Relaxed structures from a DFT study of a regular Si-N bond near the interface of Si3N4 on Si(001)

They can include metastable forms and reference structures, such as a clean host or a free molecule. Learned potentials proposed many of the starting structures, and made any amorphous part.

A reaction's end (H20N72Si163), relaxed in HSE06:
255
Lattice="11.5491 0 0 0 11.5491 0 0.5542 0.4135 28.1478" pbc="T T T"
N 6.869 3.53 0.037
Si 6.557 8.942 0.03
N 11.413 5.007 0.108
N 6.548 10.629 0.12
H 0.096 5.98 0.261
N 4.045 3.942 0.468
N 4.155 0.221 0.573
Si 9.709 0.451 0.802
Si 9.927 4.548 0.981
Si 9.716 8.471 0.962
Si 2.491 3.461 1.145
Si 5.646 3.8 1.215
Si 2.549 11.52 1.236
Si 2.822 7.723 1.347
Si 5.642 11.408 1.409
Si 5.215 7.831 1.555
Si 9.964 2.363 2.219
Si 2.13 5.659 2.348
Si 9.774 6.388 2.371
Si 5.89 5.806 2.512
Si 9.633 10.202 2.484
Si 5.99 1.913 2.575
Si 2.171 9.641 2.584
Si 2.27 1.805 2.705
Si 5.718 9.677 2.932
Si 8.034 2.158 3.725
Si 0.187 6.053 3.701
Si 0.201 2.147 3.788
Si 7.879 6.049 3.772
Si 0.102 9.882 3.769
Si 3.97 5.771 3.889
Si 7.827 9.848 3.955
Si 4.147 1.929 4.057
Si 3.844 9.737 4.226
Si 0.181 4.107 5.11
Si 7.93 4.077 5.117
Si 0.169 7.924 5.141
Si 0.165 0.223 5.195
Si 7.895 0.269 5.228
Si 7.855 7.885 5.242
Si 4.048 3.927 5.303
Si 3.951 7.699 5.317
Si 4.006 0.124 5.499
Si 9.828 4.058 6.518
Si 9.81 0.179 6.603
Si 2.062 4.031 6.562
Si 6.021 4.031 6.561
Si 2.023 7.846 6.613
Si 5.931 7.838 6.599
Si 9.811 7.858 6.553
Si 2.012 0.203 6.69
Si 6.015 0.186 6.687
Si 9.811 2.15 7.918
Si 9.812 5.948 7.937
Si 5.977 2.148 7.981
Si 2.037 2.154 7.987
Si 2.054 5.932 7.958
Si 5.967 5.931 7.959
Si 2.067 9.767 7.974
Si 5.972 9.755 7.975
Si 9.806 9.767 7.952
Si 4.007 2.155 9.294
Si 7.909 2.151 9.318
Si 11.685 2.151 9.35
Si 7.886 5.948 9.312
Si 11.711 5.933 9.337
Si 4.008 5.957 9.285
Si 7.884 9.738 9.34
Si 4.019 9.774 9.306
Si 11.716 9.745 9.352
Si 4.016 0.185 10.594
Si 7.89 0.183 10.602
Si 11.715 0.175 10.625
Si 3.998 4.071 10.68
Si 7.879 4.067 10.715
Si 11.716 4.062 10.742
Si 4.014 7.846 10.698
Si 7.87 7.818 10.74
Si 11.727 7.817 10.747
Si 5.949 0.222 11.921
Si 2.102 0.204 11.956
Si 5.913 4.085 12.043
Si 9.797 11.672 11.965
Si 2.111 4.08 12.096
Si 9.796 4.074 12.088
Si 2.12 7.83 12.122
Si 5.916 7.827 12.102
Si 9.796 7.783 12.106
Si 5.881 2.125 13.312
Si 9.806 2.061 13.262
Si 2.073 9.856 13.33
Si 5.975 9.87 13.277
Si 2.145 2.102 13.351
Si 9.794 9.758 13.351
Si 2.141 5.929 13.602
Si 5.88 5.911 13.561
Si 9.801 5.918 13.591
Si 7.856 2.025 14.524
Si 11.726 2.025 14.589
Si 4.046 10.023 14.573
Si 7.863 9.739 14.676
Si 11.705 9.776 14.71
Si 4.024 2.188 14.79
Si 7.812 5.847 14.919
Si 11.76 5.922 14.984
Si 4.025 5.919 15.118
Si 7.859 11.724 15.914
Si 4.115 8.219 15.972
Si 11.64 11.725 16.011
Si 4.017 0.279 16.132
Si 7.873 3.743 16.075
Si 11.719 3.789 16.096
Si 7.772 7.869 16.145
Si 11.834 7.976 16.241
Si 4 3.795 16.575
H 9.617 9.805 17.126
Si 9.689 0.677 17.279
Si 9.801 3.15 17.283
Si 9.741 8.314 17.305
Si 2.346 8.676 17.391
Si 6.048 11.71 17.381
Si 1.982 11.783 17.394
Si 5.905 8.534 17.459
Si 6.189 3.213 17.647
Si 1.806 3.3 17.733
N 6.096 10.136 18.161
N 2.085 10.238 18.247
N 1.609 1.634 18.474
N 6.323 1.557 18.451
N 2.767 7.431 18.543
N 5.645 7.385 18.736
H 6.38 6.689 18.819
N 9.812 3.993 18.871
N 6.66 4.335 18.944
N 1.342 4.516 18.942
H 11.587 7.191 18.887
H 6.824 10.096 18.882
H 4.077 11.56 19.236
H 3.937 0.712 19.447
N 4.023 5.097 19.43
Si 4.174 6.832 19.405
N 11.131 9.881 19.442
Si 9.931 11.146 19.395
Si 1.357 7.332 19.536
Si 9.823 8.71 19.616
Si 8.235 4.067 19.672
Si 11.336 4.24 19.758
Si 1.242 10.145 19.79
Si 0.778 1.359 20.046
N 8.754 10.07 20.118
N 10.669 0.863 20.218
Si 6.435 1.693 20.217
Si 5.378 4.3 20.184
Si 2.478 4.893 20.259
H 10.05 1.641 20.412
N 1.64 8.728 20.546
N 7.836 2.628 20.619
N 5.117 2.702 20.697
N 0.506 2.917 20.655
N 1.746 6.329 20.813
N 1.588 11.529 20.81
H 4.002 10.212 20.91
N 9.305 7.762 20.99
H 6.138 8.674 21.048
N 8.403 5.052 21.085
N 4.155 7.167 21.18
N 10.957 5.06 21.267
N 6.012 0.572 21.513
Si 2.578 7.716 21.529
H 6.533 5.779 21.601
Si 8.361 9.219 21.6
N 5.786 5.101 21.658
Si 9.606 6.151 21.687
N 6.635 9.233 21.738
N 3.1 4.373 21.805
N 4.002 10.402 21.91
Si 11.256 3.482 22.042
Si 8.315 3.593 21.995
Si 4.899 1.795 22.157
Si 4.29 5.699 22.205
Si 2.659 11.477 22.23
Si 5.716 10.584 22.299
N 3.182 1.577 22.353
N 9.793 2.771 22.379
H 11.602 8.739 22.479
Si 2.514 3.107 22.829
H 11.025 11.575 22.81
N 11.313 7.954 23.048
N 2.415 8.079 23.114
N 0.832 3.045 23.213
N 8.98 9.542 23.228
N 9.288 6.42 23.418
N 8.009 3.808 23.704
N 5.447 2.028 23.818
Si 9.824 8.085 23.825
N 2.094 10.846 23.802
N 10.892 11.532 23.817
N 8.231 0.946 23.869
Si 9.118 2.413 23.903
N 4.227 5.941 23.911
Si 1.112 7.427 23.938
N 6.067 10.82 24.009
N 1.372 5.787 24.103
Si 9.233 11.08 24.184
H 4.429 7.928 24.25
Si 2.668 9.257 24.309
Si 6.596 0.879 24.449
N 3.087 3.521 24.371
H 0.615 5.273 24.542
Si 8.399 5.324 24.48
Si 2.839 5.195 24.747
N 4.299 8.831 24.695
Si 11.999 2.75 24.838
Si 0.801 11.546 24.774
N 7.047 6.288 24.893
Si 5.496 5.634 25.018
N 10.293 2.523 25.066
Si 4.47 2.786 25.069
N 1.404 8.445 25.319
Si 5.563 9.769 25.289
N 1.301 1.487 25.534
N 10.101 8.402 25.548
N 5.234 4.134 25.789
N 11.957 4.086 25.905
N 8.806 10.832 25.857
N 9.123 4.888 26.013
N 11.891 10.721 26.146
N 6.58 1.005 26.192
N 3.931 1.721 26.313
Si 10.316 3.726 26.251
N 6.985 8.832 26.284
Si 11.662 9.046 26.254
Si 6.772 7.066 26.445
Si 8.821 9.222 26.353
N 2.821 5.33 26.488
N 4.76 10.571 26.529
N 5.196 6.511 26.564
Si 2.314 1.712 26.941
Si 5.044 0.626 27.003
H 4.039 10.034 26.988
Si 8.001 11.931 27.035
Si 4.446 5.055 27.07
Si 1.427 4.566 27.164
H 10.258 3.244 27.632
Si 8.588 5.082 27.68
N 7.791 6.58 27.695
Si 11.996 11.077 27.824
N 9.032 1.317 27.907
N 2.073 3.176 27.94
N 11.598 9.255 28.02
N 2.035 11.883 27.999
H 7.762 2.977 28.129
H 8.385 7.312 28.07
H 2.996 8.321 28.066
N 8.841 8.995 28.06

A reaction's end (H20N72Si163), relaxed in HSE06:
255
Lattice="11.5491 0 0 0 11.5491 0 0.5542 0.4135 28.1478" pbc="T T T"
N 6.866 3.524 0.035
Si 6.56 8.936 0.035
N 11.411 4.996 0.098
N 6.554 10.623 0.124
H 0.09 5.971 0.239
N 4.043 3.93 0.469
N 4.158 0.215 0.576
Si 9.71 0.443 0.803
Si 9.928 4.54 0.978
Si 9.713 8.46 0.974
Si 2.486 3.455 1.142
Si 5.644 3.796 1.214
Si 2.551 11.515 1.238
Si 2.821 7.724 1.344
Si 5.646 11.404 1.411
Si 5.213 7.83 1.556
Si 9.965 2.361 2.214
Si 2.128 5.66 2.341
Si 9.773 6.381 2.37
Si 5.887 5.805 2.509
Si 9.629 10.201 2.484
Si 5.991 1.913 2.573
Si 2.169 9.639 2.583
Si 2.268 1.805 2.702
Si 5.717 9.676 2.934
Si 8.036 2.167 3.718
Si 0.188 6.062 3.697
Si 0.202 2.157 3.781
Si 7.876 6.055 3.768
Si 0.101 9.89 3.764
Si 3.966 5.779 3.883
Si 4.146 1.94 4.05
Si 7.825 9.855 3.954
Si 3.841 9.745 4.224
Si 0.182 4.119 5.105
Si 7.929 4.086 5.11
Si 0.169 7.935 5.137
Si 0.167 0.237 5.182
Si 7.894 0.283 5.218
Si 7.855 7.894 5.237
Si 4.045 3.936 5.296
Si 3.95 7.709 5.313
Si 4.003 0.137 5.489
Si 6.018 4.044 6.549
Si 9.827 4.075 6.51
Si 9.81 7.876 6.548
Si 9.813 0.202 6.584
Si 2.062 4.047 6.557
Si 2.022 7.864 6.608
Si 5.931 7.855 6.592
Si 2.01 0.223 6.678
Si 6.012 0.207 6.671
Si 9.812 2.168 7.906
Si 5.965 5.946 7.944
Si 9.809 5.966 7.929
Si 9.811 9.799 7.931
Si 2.037 2.172 7.979
Si 5.975 2.164 7.969
Si 2.053 5.95 7.954
Si 2.068 9.792 7.962
Si 5.973 9.782 7.958
Si 4.008 2.176 9.284
Si 7.908 2.169 9.301
Si 11.684 2.175 9.341
Si 4.012 5.98 9.275
Si 7.878 5.968 9.299
Si 11.709 5.958 9.329
Si 4.021 9.808 9.288
Si 7.891 9.788 9.312
Si 11.716 9.779 9.336
Si 4.016 0.212 10.591
Si 7.886 0.218 10.605
Si 11.713 0.205 10.621
Si 4.004 4.093 10.667
Si 7.878 4.079 10.696
Si 11.713 4.086 10.732
Si 4.021 7.882 10.674
Si 7.871 7.87 10.684
Si 11.724 7.854 10.724
Si 5.942 0.265 11.93
Si 2.102 0.239 11.952
Si 5.92 4.103 12.03
Si 9.798 11.704 11.967
Si 2.115 4.112 12.077
Si 9.79 4.09 12.074
Si 9.774 7.818 12.057
Si 2.122 7.876 12.088
Si 5.941 7.912 12.052
Si 2.155 2.143 13.345
Si 9.813 2.09 13.277
Si 5.866 2.158 13.341
Si 9.759 9.771 13.325
Si 2.068 9.888 13.319
Si 5.954 9.925 13.299
Si 5.951 5.993 13.456
Si 9.785 5.96 13.535
Si 2.153 5.981 13.553
Si 7.856 2.035 14.536
Si 11.749 2.052 14.601
Si 4.013 10.115 14.602
Si 7.851 9.78 14.691
Si 11.676 9.755 14.659
Si 3.998 2.268 14.832
Si 7.822 5.887 14.897
Si 11.737 5.967 14.897
Si 4.124 6.074 14.951
Si 11.577 11.69 15.946
Si 11.732 3.882 16.048
Si 4.124 8.276 15.953
Si 7.84 11.755 15.962
Si 7.898 3.77 16.06
Si 7.763 7.899 16.146
Si 3.926 0.35 16.205
Si 11.821 7.96 16.207
Si 4.136 4.12 16.391
H 9.639 9.803 17.148
Si 9.696 0.678 17.331
Si 9.826 3.176 17.271
Si 9.744 8.307 17.3
Si 2.34 8.548 17.389
Si 1.838 11.568 17.418
Si 5.986 11.735 17.39
Si 2.033 3.897 17.493
Si 5.888 8.556 17.467
Si 6.195 3.276 17.632
H 2.442 2.522 17.858
H 0.497 1.68 18.096
N 6.06 10.16 18.174
N 2.076 10.069 18.255
N 6.254 1.597 18.444
N 1.028 1 18.634
N 2.74 7.325 18.551
N 5.618 7.379 18.72
H 6.374 6.711 18.825
N 9.804 4.001 18.859
H 11.57 7.175 18.939
H 6.806 10.122 18.879
N 6.66 4.345 18.964
N 1.329 4.615 18.971
Si 4.169 6.8 19.415
N 4.018 5.066 19.461
N 11.103 9.867 19.495
Si 9.888 11.123 19.513
Si 1.348 7.26 19.584
Si 9.814 8.674 19.613
Si 8.238 4.056 19.681
Si 11.338 4.202 19.735
Si 1.228 10.09 19.811
N 8.691 9.992 20.091
Si 6.41 1.69 20.214
Si 5.378 4.278 20.206
Si 0.569 1.156 20.283
Si 2.475 4.885 20.307
N 10.49 0.681 20.628
N 7.818 2.619 20.625
N 0.44 2.828 20.613
N 1.646 8.678 20.557
N 5.102 2.687 20.719
H 9.887 1.434 20.948
N 1.754 6.307 20.895
H 3.997 10.216 20.918
N 1.561 11.419 20.934
N 9.311 7.725 20.994
N 8.408 5.036 21.096
H 6.118 8.635 21.076
N 4.166 7.141 21.191
N 10.968 5.024 21.252
N 5.998 0.541 21.497
H 6.527 5.771 21.61
Si 2.594 7.707 21.56
Si 8.349 9.169 21.603
N 5.796 5.077 21.678
Si 9.621 6.122 21.69
N 3.106 4.33 21.828
N 6.626 9.187 21.764
N 4.009 10.366 21.926
Si 11.249 3.461 22.024
Si 8.292 3.586 22.007
Si 4.89 1.761 22.164
Si 4.294 5.672 22.218
Si 5.72 10.553 22.304
Si 2.667 11.419 22.296
N 3.179 1.531 22.382
N 9.777 2.777 22.393
H 11.611 8.722 22.483
Si 2.516 3.064 22.844
H 11.026 11.512 22.819
N 11.324 7.942 23.061
N 2.43 8.069 23.145
N 0.825 3.006 23.195
N 8.98 9.516 23.227
N 9.303 6.394 23.424
N 7.992 3.793 23.72
N 5.448 2.005 23.82
Si 9.831 8.065 23.831
N 10.901 11.495 23.831
N 8.233 0.926 23.868
Si 9.106 2.401 23.914
N 4.229 5.915 23.92
Si 1.119 7.409 23.95
N 2.122 10.814 23.872
N 6.071 10.8 24.013
N 1.375 5.766 24.099
Si 9.237 11.057 24.184
H 4.447 7.908 24.266
N 3.079 3.493 24.385
Si 2.679 9.222 24.363
Si 6.598 0.859 24.453
H 0.615 5.252 24.532
Si 8.402 5.309 24.486
Si 2.838 5.172 24.749
N 4.313 8.8 24.729
Si 11.994 2.726 24.83
Si 0.803 11.517 24.797
N 7.05 6.275 24.896
Si 5.502 5.613 25.023
N 10.288 2.505 25.069
Si 4.471 2.764 25.073
Si 5.575 9.752 25.301
N 1.406 8.407 25.35
N 1.293 1.469 25.54
N 10.101 8.384 25.557
N 5.235 4.113 25.791
N 11.96 4.067 25.894
N 8.805 10.816 25.858
N 9.127 4.872 26.017
N 6.582 0.992 26.194
N 11.888 10.696 26.167
N 3.929 1.701 26.316
Si 10.321 3.711 26.252
N 6.989 8.819 26.29
Si 11.661 9.021 26.274
Si 6.775 7.052 26.449
Si 8.823 9.207 26.358
N 2.821 5.316 26.488
N 4.77 10.556 26.539
N 5.202 6.49 26.569
Si 2.312 1.698 26.943
Si 5.046 0.613 27.006
H 4.055 10.016 27.003
Si 8.006 11.919 27.035
Si 4.445 5.038 27.07
Si 1.425 4.551 27.157
H 10.274 3.237 27.637
Si 8.59 5.071 27.683
N 7.796 6.57 27.697
Si 11.998 11.059 27.84
N 9.038 1.309 27.902
N 2.071 3.165 27.938
N 11.602 9.234 28.04
N 2.036 11.872 28.004
H 7.753 2.97 28.124
H 8.389 7.303 28.071
H 2.998 8.327 28.062
N 8.842 8.986 28.066
